Relaxed structures from a DFT study of an O vacancy near the interface of SiO2 on the polar faces of GaN

They can include metastable forms and reference structures, such as a clean host or a free molecule. Learned potentials proposed many of the starting structures, and made any amorphous part.

A periodic cell (Ga79H6N75O72Si33), relaxed in HSE06:
265
Lattice="11.4786 0 0 -0.4415 11.4701 0 0.483 -0.349 25.1699" pbc="T T T"
N 8.424 7.244 0.504
N 2.281 8.872 0.464
N 9.358 4.218 0.695
N 6.229 4.895 0.733
N 3.222 5.779 0.698
N 0.102 6.509 0.714
N 5.401 8.063 0.729
N 4.546 11.084 0.653
N 0.996 3.502 0.843
N 10.687 9.595 0.823
N 1.862 0.483 0.853
N 10.296 1.227 0.902
N 7.168 1.935 0.883
N 7.711 10.385 0.857
N 4.089 2.735 0.957
Ga 10.233 7.764 1.247
Ga 3.701 0.888 1.35
Ga 7.987 5.463 1.258
Ga 1.864 7.085 1.271
Ga 4.039 9.361 1.3
Ga 1.005 10.114 1.327
Ga 6.709 0.124 1.364
Ga 8.944 2.459 1.423
Ga 2.757 4.029 1.414
Ga 11.103 4.767 1.357
Ga 4.996 6.235 1.356
Ga 7.186 8.584 1.352
Ga 0.548 1.735 1.498
Ga 5.856 3.202 1.517
Ga 9.439 10.927 1.495
N 8.039 5.518 3.249
N 10.232 7.796 3.237
N 6.729 0.138 3.34
N 3.656 0.908 3.337
N 11.126 4.743 3.313
N 4.972 6.274 3.305
N 1.879 7.063 3.251
N 7.175 8.558 3.295
N 4.066 9.324 3.272
N 1.001 10.087 3.287
N 0.564 1.7 3.417
N 8.928 2.458 3.377
N 5.848 3.208 3.43
N 2.751 4.001 3.352
N 9.401 10.869 3.416
Ga 3.203 5.789 3.941
Ga 0.1 6.54 3.899
Ga 8.491 7.279 3.937
Ga 5.399 8.059 3.936
Ga 2.319 8.828 3.948
Ga 10.72 9.56 3.945
Ga 1.892 0.397 3.964
Ga 10.269 1.195 4.018
Ga 7.168 1.915 3.999
Ga 4.062 2.698 3.993
Ga 0.985 3.497 3.987
Ga 9.354 4.259 3.953
Ga 6.297 5.013 3.972
Ga 7.616 10.342 3.97
Ga 4.525 11.1 3.964
N 1.877 0.392 5.918
N 7.157 1.926 5.938
N 4.06 2.705 5.945
N 0.983 3.475 5.919
N 9.355 4.256 5.904
N 6.289 5.012 5.92
N 3.214 5.774 5.889
N 0.11 6.533 5.872
N 8.491 7.286 5.898
N 5.411 8.057 5.904
N 2.329 8.837 5.904
N 10.73 9.567 5.897
N 7.619 10.335 5.925
N 4.529 11.1 5.929
N 10.27 1.177 5.964
Ga 8.922 2.463 6.528
Ga 5.842 3.226 6.547
Ga 2.736 4.005 6.549
Ga 11.132 4.741 6.521
Ga 1.89 7.044 6.503
Ga 10.256 7.8 6.533
Ga 9.399 10.831 6.538
Ga 6.74 0.14 6.563
Ga 3.635 0.904 6.551
Ga 0.579 1.685 6.558
Ga 8.038 5.518 6.584
Ga 4.969 6.278 6.569
Ga 7.175 8.557 6.566
Ga 4.096 9.32 6.571
Ga 0.997 10.092 6.573
N 1.916 7.045 8.431
N 6.752 0.142 8.52
N 3.63 0.905 8.503
N 0.595 1.671 8.515
N 8.908 2.457 8.456
N 5.832 3.231 8.496
N 2.707 4.013 8.491
N 11.128 4.717 8.465
N 8.02 5.511 8.548
N 4.977 6.272 8.533
N 10.251 7.801 8.487
N 7.186 8.558 8.531
N 4.115 9.316 8.549
N 1.003 10.095 8.548
N 9.423 10.813 8.488
Ga 10.256 1.176 9.003
Ga 0.146 6.521 8.993
Ga 7.152 1.951 9.122
Ga 4.038 2.731 9.057
Ga 9.36 4.223 9.118
Ga 2.319 8.797 9.136
Ga 4.534 11.135 9.117
Ga 1.895 0.398 9.221
Ga 0.964 3.462 9.177
Ga 6.253 4.985 9.234
Ga 3.203 5.773 9.173
Ga 8.5 7.283 9.19
Ga 5.45 8.025 9.199
Ga 10.736 9.546 9.2
Ga 7.662 10.344 9.155
N 10.224 1.184 10.879
N 3.978 2.759 10.942
N 0.211 6.52 10.859
N 7.116 1.957 11.071
N 9.347 4.205 11.055
N 3.218 5.764 11.097
N 2.362 8.8 11.085
N 7.733 10.368 11.102
N 4.526 11.15 11.101
N 0.888 3.428 11.199
N 6.209 4.954 11.248
N 8.5 7.267 11.169
N 5.474 8.049 11.222
N 10.782 9.486 11.243
N 1.921 0.404 11.278
Ga 4.118 9.339 11.456
Ga 8.914 2.415 11.65
Ga 11.094 4.841 11.591
Ga 6.791 0.159 11.684
Ga 3.737 1.047 11.725
Ga 0.425 1.572 11.69
Ga 5.71 3.117 11.717
Ga 10.338 7.595 11.657
Ga 9.531 10.909 11.66
Ga 2.705 3.997 11.784
Ga 8.012 5.446 11.765
Ga 1.883 6.998 11.773
Ga 7.264 8.62 11.869
Ga 1.087 10.032 11.921
Ga 4.905 6.263 11.956
O 10.623 6.033 13.047
O 10.97 0.342 13.161
O 4.865 2.051 13.205
H 2.714 3.928 13.315
H 1.662 6.928 13.287
O 6.659 -0.148 13.428
O 8.959 2.003 13.414
O 8.189 5.287 13.554
O 7.413 8.952 13.657
O 1.475 9.752 13.667
O 4.789 6.344 13.785
Si 9.838 0.937 14.232
Si 9.607 5.565 14.238
Si 7.091 10.369 14.377
O 8.517 11.126 14.715
Si 4.949 2.406 14.813
O 6.059 3.607 14.89
O 3.162 8.042 14.902
Si 2.39 9.459 14.944
O 10.153 4.247 14.971
O 3.559 10.595 14.959
Si 3.936 6.643 15.123
O 2.825 5.461 15.35
O 9.618 6.812 15.271
O 3.508 2.899 15.352
O 10.593 1.677 15.452
O 5.409 1.169 15.733
O 0.984 3.491 15.71
O 6.132 10.24 15.688
Si 10.896 3.196 15.94
Si 2.495 4.004 15.963
O 7.376 5.813 16.036
Si 4.753 11.046 15.961
Si 6.78 4.288 16.172
O 1.553 9.515 16.313
Si 8.525 6.914 16.442
O 4.797 6.761 16.535
O 7.905 3.275 16.716
O 8.2 8.489 16.681
O 10.531 9.797 16.87
O 5.63 4.422 17.309
O 10.349 3.324 17.476
Si 0.524 9.53 17.527
Si 9.05 9.61 17.501
O 4.276 10.734 17.474
O 2.618 4.089 17.55
O 8.156 10.945 17.685
Si 5.284 5.916 17.854
O 9.128 6.43 17.862
Si 8.822 3.18 18.055
O 0.582 8.113 18.337
O 0.932 10.743 18.537
O 6.618 6.408 18.685
O 8.569 1.795 18.826
O 4.083 5.799 18.922
Si 4.907 -0.237 18.998
Si 8.037 0.284 18.988
Si 2.789 4.819 18.962
O 9.406 9.175 19.025
O 6.45 0.202 19.146
O 8.367 4.338 19.104
Si 8.149 5.946 19.062
O 4.023 1.103 19.215
O 1.502 5.746 19.294
Si 1.025 7.253 19.644
O 3.015 3.6 19.983
O 4.046 10.008 20.005
Si 1.229 -0.166 20.056
O 1.707 1.365 20.266
Si 3.206 2.027 20.276
O 2.292 8.006 20.308
O 8.184 11.067 20.339
O 8.615 6.614 20.448
Si 9.467 10.095 20.363
O 10.728 11.092 20.482
O 11.244 7.106 20.677
Si 2.895 9.357 20.959
O 1.703 10.435 21.058
Si 9.776 7.356 21.301
O 9.506 8.945 21.48
O 4.075 2.009 21.629
O 5.337 -0.159 22.465
O 3.301 8.954 22.499
Si 4.89 1.329 22.841
O 9.62 6.78 22.831
O 6.044 2.225 23.547
O 4.948 4.569 23.471
O 11.051 4.635 23.544
O 2.364 5.13 23.533
O 1.141 7.674 23.507
O 9.767 2.281 23.61
O 8.339 4.476 23.641
O 6.904 6.7 23.634
O 1.111 1.187 23.735
O 4.287 7.034 23.818
Si 2.31 8.713 23.805
O 8.257 8.674 23.813
Ga 5.555 10.224 23.751
O 9.835 10.722 23.813
O 7.185 11.09 23.814
Ga 6.583 3.99 23.945
Ga 0.777 5.924 23.925
Si 8.479 7.083 23.936
O 1.657 10.207 23.874
O 3.692 1.035 23.958
Si 9.773 3.819 24.043
Ga 10.84 0.941 24.101
Si 3.811 5.475 24.071
Si 5.72 7.772 24.116
Si 2.307 0.286 24.265
Si 8.403 10.195 24.263
H 7.589 1.554 25.029
H 1.485 3.087 24.992
H 11.127 9.365 24.978
H 4.643 2.389 25.112

A periodic cell (Ga158H12N150O145Si66, charge +2), relaxed in HSE06:
531
Lattice="11.0371 11.4701 0 -11.9201 11.4701 0 0.483 -0.349 25.1699" pbc="T T T"
N 1.814 20.323 0.437
N -3.038 7.187 0.547
N 2.305 8.894 0.493
N 3.251 5.809 0.631
N -6.946 11.13 0.588
N 4.467 11.071 0.606
N -3.435 18.636 0.558
N -2.11 4.207 0.717
N 0.135 6.519 0.679
N -6.102 8.027 0.683
N -2.563 15.626 0.706
N -5.689 16.334 0.737
N 2.761 17.212 0.729
N -0.343 17.946 0.722
N 0.964 3.476 0.78
N 5.448 8.018 0.758
N -0.783 9.571 0.831
N -3.796 10.348 0.834
N 7.519 10.321 0.792
N -10.147 11.932 0.77
N 1.434 11.965 0.833
N 9.721 12.624 0.791
N 5.796 16.382 0.769
N -1.301 21.034 0.794
N -1.619 12.646 0.894
N -4.752 13.381 0.88
N 6.673 13.384 0.864
N -7.856 14.188 0.921
N 3.617 14.19 0.939
N 0.54 14.947 0.857
Ga -7.451 9.36 1.217
Ga 2.736 4.017 1.346
Ga -0.362 4.773 1.347
Ga -3.477 5.454 1.328
Ga 1.874 7.071 1.282
Ga -1.248 7.743 1.256
Ga -4.301 8.543 1.312
Ga 4.053 9.314 1.336
Ga -8.302 12.358 1.302
Ga -3.921 16.862 1.286
Ga 1.413 18.539 1.275
Ga -1.663 19.192 1.304
Ga 0.517 21.564 1.284
Ga 0.446 1.698 1.405
Ga 4.998 6.176 1.389
Ga 7.217 8.491 1.427
Ga 0.984 10.13 1.36
Ga 9.325 10.87 1.423
Ga -5.208 11.572 1.375
Ga 6.204 11.6 1.405
Ga 3.213 12.378 1.416
Ga -2.969 13.876 1.436
Ga 8.459 13.916 1.414
Ga 2.284 15.485 1.448
Ga -0.829 16.209 1.375
Ga 4.526 17.704 1.391
Ga -2.069 10.885 1.487
Ga 0.087 13.19 1.506
Ga -6.081 14.629 1.512
Ga 5.382 14.682 1.509
N 1.883 7.054 3.242
N -1.246 7.777 3.238
N -7.425 9.322 3.208
N 0.53 21.543 3.245
N 0.513 1.683 3.333
N 2.733 3.993 3.293
N -0.356 4.739 3.293
N -3.446 5.498 3.284
N 4.967 6.253 3.313
N -4.317 8.536 3.271
N 7.178 8.526 3.329
N 4.075 9.311 3.27
N 1.001 10.083 3.296
N 9.351 10.84 3.345
N -5.208 11.589 3.33
N 6.256 11.593 3.334
N -8.301 12.363 3.283
N -0.802 16.194 3.326
N -3.887 16.957 3.262
N 4.518 17.735 3.319
N 1.428 18.519 3.25
N -1.692 19.242 3.262
N -2.093 10.845 3.409
N 3.208 12.365 3.354
N 0.115 13.149 3.419
N -2.997 13.898 3.381
N 8.464 13.913 3.353
N -6.085 14.654 3.418
N 5.387 14.671 3.419
N 2.298 15.452 3.371
Ga 0.97 3.47 3.946
Ga 3.19 5.761 3.943
Ga 0.096 6.528 3.909
Ga -2.998 7.273 3.943
Ga -6.093 8.062 3.925
Ga -6.982 11.09 3.938
Ga -10.066 11.857 3.921
Ga -0.339 17.989 3.921
Ga 1.868 20.297 3.919
Ga -1.221 21.022 3.929
Ga -2.123 4.241 3.957
Ga 5.395 8.029 3.968
Ga 2.313 8.815 3.96
Ga -0.771 9.544 3.953
Ga -3.879 10.315 3.966
Ga 7.597 10.323 3.987
Ga 4.507 11.086 4.006
Ga 1.434 11.858 3.998
Ga -1.661 12.635 4.029
Ga 9.798 12.636 3.987
Ga -4.761 13.362 4.003
Ga 6.708 13.386 4.005
Ga -7.88 14.15 3.963
Ga 3.614 14.167 4.023
Ga 0.531 14.947 4.007
Ga -2.569 15.697 3.971
Ga -5.628 16.45 3.987
Ga 5.842 16.475 3.992
Ga 2.749 17.249 3.957
Ga -3.422 18.708 3.971
N 0.977 3.457 5.88
N -2.125 4.24 5.898
N 3.208 5.757 5.881
N 0.11 6.522 5.869
N -2.991 7.278 5.898
N 5.405 8.043 5.915
N -6.076 8.052 5.891
N 2.329 8.826 5.902
N -0.75 9.556 5.897
N -3.867 10.323 5.918
N 7.607 10.324 5.923
N -6.963 11.094 5.899
N 4.522 11.088 5.943
N -10.059 11.855 5.875
N 1.434 11.851 5.934
N 9.815 12.627 5.928
N -4.769 13.382 5.933
N 6.706 13.385 5.932
N -7.871 14.162 5.914
N 0.538 14.93 5.931
N -2.569 15.708 5.913
N -5.637 16.466 5.923
N 5.841 16.471 5.929
N 2.768 17.232 5.895
N -0.334 17.99 5.881
N -3.433 18.738 5.913
N 1.881 20.302 5.876
N -1.206 21.031 5.875
N -1.653 12.63 5.968
N 3.616 14.163 5.96
Ga 0.567 1.671 6.537
Ga 2.726 3.985 6.54
Ga -0.346 4.725 6.515
Ga 1.889 7.031 6.509
Ga -1.227 7.79 6.54
Ga -2.088 10.816 6.547
Ga 9.393 10.82 6.542
Ga -8.3 12.363 6.531
Ga -3.005 13.915 6.538
Ga 8.477 13.92 6.525
Ga -6.09 14.677 6.546
Ga -0.792 16.198 6.537
Ga 1.448 18.511 6.503
Ga -1.665 19.263 6.539
Ga -3.442 5.508 6.587
Ga 4.963 6.257 6.582
Ga -4.313 8.547 6.569
Ga 7.173 8.542 6.582
Ga -7.391 9.316 6.562
Ga 4.09 9.306 6.594
Ga 0.991 10.079 6.589
Ga -5.193 11.596 6.559
Ga 6.294 11.603 6.581
Ga 3.187 12.368 6.58
Ga 0.129 13.144 6.578
Ga 5.397 14.689 6.568
Ga 2.288 15.467 6.569
Ga -3.887 16.967 6.6
Ga 4.523 17.745 6.577
Ga 0.547 21.556 6.553
N 1.92 7.041 8.43
N 8.467 13.919 8.447
N 1.478 18.511 8.424
N 0.59 1.664 8.49
N 2.704 4.003 8.479
N -0.348 4.709 8.453
N -3.457 5.506 8.545
N 4.976 6.263 8.537
N -1.226 7.795 8.488
N -4.294 8.552 8.528
N 7.188 8.552 8.535
N -7.364 9.315 8.534
N -2.056 10.803 8.491
N 9.421 10.806 8.482
N -5.172 11.605 8.513
N 6.311 11.605 8.526
N -8.294 12.367 8.482
N 3.19 12.369 8.521
N 0.152 13.133 8.525
N -3.014 13.918 8.46
N -6.092 14.692 8.49
N 5.391 14.695 8.506
N 2.266 15.476 8.504
N -0.791 16.179 8.473
N 4.537 17.74 8.535
N -1.669 19.266 8.486
N 0.559 21.56 8.525
N 4.113 9.311 8.557
N 1.003 10.086 8.555
N -3.902 16.973 8.554
Ga 0.147 6.513 8.991
Ga -1.667 12.637 9.014
Ga 9.815 12.64 9.001
Ga -0.291 17.986 8.993
Ga -2.117 4.218 9.117
Ga -6.948 11.131 9.117
Ga 4.536 11.129 9.136
Ga -4.771 13.414 9.128
Ga 6.714 13.417 9.133
Ga -7.884 14.191 9.053
Ga 3.598 14.198 9.08
Ga -2.559 15.684 9.127
Ga 1.879 20.265 9.125
Ga 0.962 3.451 9.17
Ga 3.2 5.762 9.177
Ga -2.979 7.28 9.194
Ga -6.03 8.025 9.204
Ga 5.452 8.019 9.207
Ga 2.318 8.791 9.154
Ga -0.742 9.539 9.215
Ga -3.819 10.337 9.159
Ga 7.665 10.337 9.168
Ga -10.028 11.863 9.207
Ga 1.451 11.86 9.239
Ga 0.523 14.924 9.194
Ga -5.666 16.443 9.242
Ga 5.815 16.453 9.244
Ga 2.763 17.241 9.183
Ga -3.418 18.746 9.201
Ga -1.181 21.011 9.201
N 0.22 6.517 10.852
N -1.693 12.65 10.885
N 9.788 12.65 10.873
N -7.935 14.223 10.937
N -0.218 17.989 10.854
N 3.546 14.228 10.964
N -2.128 4.206 11.054
N 3.221 5.758 11.102
N 2.367 8.803 11.1
N -3.742 10.368 11.101
N 7.74 10.367 11.109
N -6.948 11.149 11.105
N 4.534 11.146 11.117
N -4.8 13.428 11.076
N 6.684 13.425 11.074
N -2.566 15.675 11.058
N 2.785 17.232 11.105
N 1.926 20.267 11.065
N 0.891 3.423 11.186
N -2.972 7.272 11.167
N -5.998 8.053 11.225
N 5.484 8.052 11.214
N 0.453 14.895 11.209
N -3.414 18.734 11.175
N -1.128 20.954 11.241
N -0.686 9.484 11.26
N -9.996 11.874 11.257
N 1.485 11.872 11.281
N -5.702 16.418 11.25
N 5.777 16.425 11.251
Ga -7.361 9.337 11.462
Ga 4.125 9.334 11.475
Ga -0.378 4.838 11.585
Ga 8.482 13.884 11.649
Ga -0.818 16.311 11.592
Ga 0.43 1.568 11.689
Ga -1.132 7.59 11.661
Ga -1.943 10.908 11.666
Ga 9.54 10.908 11.663
Ga -5.123 11.629 11.69
Ga 6.36 11.631 11.701
Ga -8.183 12.514 11.724
Ga 3.3 12.512 11.724
Ga -0.014 13.039 11.709
Ga -3 13.886 11.657
Ga -6.209 14.584 11.729
Ga 5.284 14.59 11.737
Ga -1.571 19.06 11.661
Ga 2.707 3.986 11.779
Ga -3.459 5.452 11.769
Ga 1.886 6.996 11.778
Ga 2.268 15.468 11.802
Ga -3.899 16.911 11.778
Ga 1.45 18.471 11.773
Ga 4.918 6.266 11.94
Ga -4.207 8.624 11.88
Ga 7.272 8.618 11.881
Ga 1.098 10.038 11.95
Ga 0.661 21.503 11.906
Ga 4.474 17.736 11.962
O -0.842 6.039 13.034
O -1.28 17.524 13.035
O -0.911 11.835 13.158
O 10.549 11.822 13.155
O -7.066 13.548 13.22
O 4.493 13.559 13.227
H 2.703 3.89 13.308
H 1.658 6.963 13.292
H 2.267 15.407 13.334
H 1.24 18.426 13.29
O 6.231 11.323 13.444
O -5.214 11.367 13.442
O -2.915 13.505 13.425
O 8.533 13.477 13.412
O -3.281 5.343 13.56
O -9.906 9.781 13.633
O -3.695 16.741 13.564
O -4.039 8.986 13.663
O 7.425 8.958 13.667
O 1.523 9.831 13.702
O 4.852 6.42 13.759
O 4.384 17.832 13.79
Si -1.854 5.59 14.235
Si -2.034 12.438 14.237
Si 9.419 12.418 14.232
Si -2.278 17.048 14.238
Si -4.343 10.407 14.387
Si 7.113 10.376 14.389
O 8.544 11.133 14.714
O -2.906 11.151 14.717
Si -6.958 13.919 14.826
Si 4.585 13.916 14.833
O -8.264 8.064 14.929
O 3.214 8.113 14.884
Si -9.025 9.489 14.935
O -5.838 15.113 14.868
O 5.694 15.115 14.928
O -1.328 4.256 14.953
Si 2.443 9.528 14.974
O -7.854 10.619 14.967
O 3.603 10.669 15.019
O -1.686 15.75 14.967
Si 3.972 6.701 15.081
Si 3.559 18.14 15.143
O 2.844 5.525 15.212
O -1.786 6.835 15.27
O -2.278 18.309 15.253
O -0.858 1.696 15.445
O -1.26 13.178 15.446
O -8.371 14.446 15.411
O 3.135 14.397 15.356
O 2.45 16.961 15.397
O 1.015 3.524 15.624
O -5.286 10.294 15.711
O 6.17 10.263 15.716
O -6.49 12.685 15.746
O 5.049 12.687 15.767
O 0.613 14.99 15.763
Si -0.543 3.221 15.907
Si 2.497 4.106 15.899
Si -0.96 14.695 15.945
Si -6.675 11.088 15.976
Si 4.814 11.101 16.003
Si 2.13 15.494 15.99
O -4.524 17.323 16.024
O -3.994 5.828 16.082
Si -5.109 15.792 16.147
Si 6.424 15.78 16.213
O 1.134 21.047 16.274
O 1.648 9.576 16.374
Si -3.368 18.418 16.425
O -6.58 6.793 16.535
O 4.81 6.783 16.508
Si -2.848 6.943 16.467
O -3.153 8.523 16.71
O 8.221 8.522 16.665
O -3.973 14.783 16.678
O 7.533 14.748 16.762
O -1.375 21.31 16.832
O -0.824 9.853 16.976
O -6.253 15.924 17.294
O 5.28 15.932 17.352
O -1.04 3.371 17.458
O 2.513 4.378 17.47
Si 9.074 9.641 17.48
O -7.151 10.778 17.49
O 4.36 10.813 17.54
O -1.534 14.822 17.471
Si 0.097 21.027 17.477
Si -2.326 9.64 17.555
Si 0.659 9.645 17.618
O 2.305 15.546 17.579
O -3.241 10.962 17.717
O 8.187 10.98 17.69
Si 5.33 5.954 17.822
O -2.756 17.931 17.842
Si -6.091 5.968 17.867
O -2.232 6.47 17.887
Si -3.068 14.682 18.024
Si -2.549 3.215 18.075
O 0.149 19.589 18.245
O 0.81 8.297 18.527
O -10.545 10.743 18.523
O 1.062 10.891 18.605
O -4.752 6.449 18.708
O 6.659 6.457 18.654
O -3.326 13.303 18.801
Si 2.811 4.948 18.925
O 4.15 5.86 18.915
O 8.292 13.297 18.865
Si 2.439 16.354 18.949
O 3.728 17.338 18.922
O 9.444 9.184 18.998
Si -6.953 11.253 19.02
Si 4.571 11.363 19.036
Si -3.821 11.788 19
Si 7.688 11.811 19
Si -3.74 17.439 19.031
O -3.001 4.376 19.125
Si -3.217 5.986 19.082
O -1.987 9.214 19.088
O -3.536 15.833 19.072
O -5.405 11.675 19.177
O 6.095 11.842 19.17
O 1.128 17.26 19.22
O -7.846 12.588 19.258
O 3.643 12.667 19.283
O 1.625 5.913 19.454
Si 0.619 18.757 19.554
O 2.983 3.63 19.811
Si 1.184 7.412 19.829
O -7.372 10.024 20.019
Si -10.674 11.32 20.031
O 2.65 15.182 20.037
O 4.209 10.159 20.127
Si 0.881 11.411 20.131
O 1.681 1.402 20.179
Si -8.754 13.557 20.188
O 1.855 19.549 20.215
O 8.225 11.057 20.339
Si 2.826 13.615 20.316
Si -1.939 10.149 20.415
Si 9.499 10.073 20.35
O -3.185 11.16 20.36
O 1.331 12.951 20.358
O -3.273 18.076 20.435
O -2.73 6.646 20.47
O 10.765 11.059 20.512
O 2.453 8.133 20.606
O -0.63 11.095 20.574
O -0.631 18.584 20.593
O -0.112 7.272 20.8
Si -8.559 9.384 20.932
O -9.709 10.514 21.039
Si 3.057 9.546 21.076
O 1.86 10.603 21.158
Si -2.08 18.792 21.253
Si -1.624 7.433 21.354
O -1.967 9.006 21.544
O -2.394 20.376 21.461
O -7.982 13.703 21.596
O 3.725 13.606 21.674
O -6.714 11.524 22.428
O -8.239 8.914 22.462
O 5.397 11.599 22.472
O 3.551 9.336 22.762
Si -7.28 12.96 22.813
Si 4.652 12.994 22.808
O -2.148 18.136 22.773
O -1.74 6.804 22.861
O 5.128 4.818 23.382
O 2.498 5.265 23.429
O 1.333 7.687 23.424
O -5.781 8.953 23.388
O 4.463 15.962 23.518
O 0.695 19.054 23.494
O 0.744 0.887 23.634
O -1.839 2.431 23.558
O -0.295 4.615 23.593
O -4.586 6.523 23.647
O 7.191 6.809 23.625
O 8.572 11.224 23.584
O -2.142 13.654 23.623
O -6.124 13.771 23.632
O 5.74 13.863 23.616
O -3.568 15.842 23.636
O -0.86 16.003 23.577
O 1.876 16.457 23.587
O 0.716 12.679 23.725
O -3.008 4.777 23.751
O 4.489 7.203 23.775
O 6.42 9.282 23.792
O -9.907 10.118 23.844
O -1.592 10.604 23.848
Ga 4.881 10.553 23.812
Ga -5.911 10.69 23.783
O -4.151 11.15 23.768
O 3.413 12.235 23.828
O -8.547 12.605 23.831
O 3.781 18.394 23.822
Si 1.846 20.123 23.763
Ga 0.873 5.957 23.895
Si -2.964 6.887 23.942
O -3.206 8.522 23.886
O 8.972 8.668 23.945
Si 2.345 8.783 23.912
O 1.569 10.206 23.909
Ga 0.315 17.322 23.93
Si 3.924 5.607 24.009
Ga 10.001 12.357 23.999
Ga -5.322 15.439 23.959
Ga 6.191 15.706 23.991
Si -3.146 18.531 23.972
Si -1.639 3.914 24.083
Si -5.784 7.569 24.087
Ga -1.056 12.317 24.094
Si -2.141 15.19 24.056
Si 3.309 16.858 24.107
Si 5.973 7.676 24.2
Si 8.023 9.901 24.222
Si -3.064 10.081 24.224
Si -9.83 11.689 24.174
Si 1.887 11.756 24.249
H 1.429 3.107 24.929
H -0.828 20.689 24.944
H -0.367 9.362 24.989
H -4.27 12.985 25.028
H 7.09 13.085 25.012
H 1.025 14.558 25.005
H -7.225 13.85 25.08
H 4.186 13.888 25.098
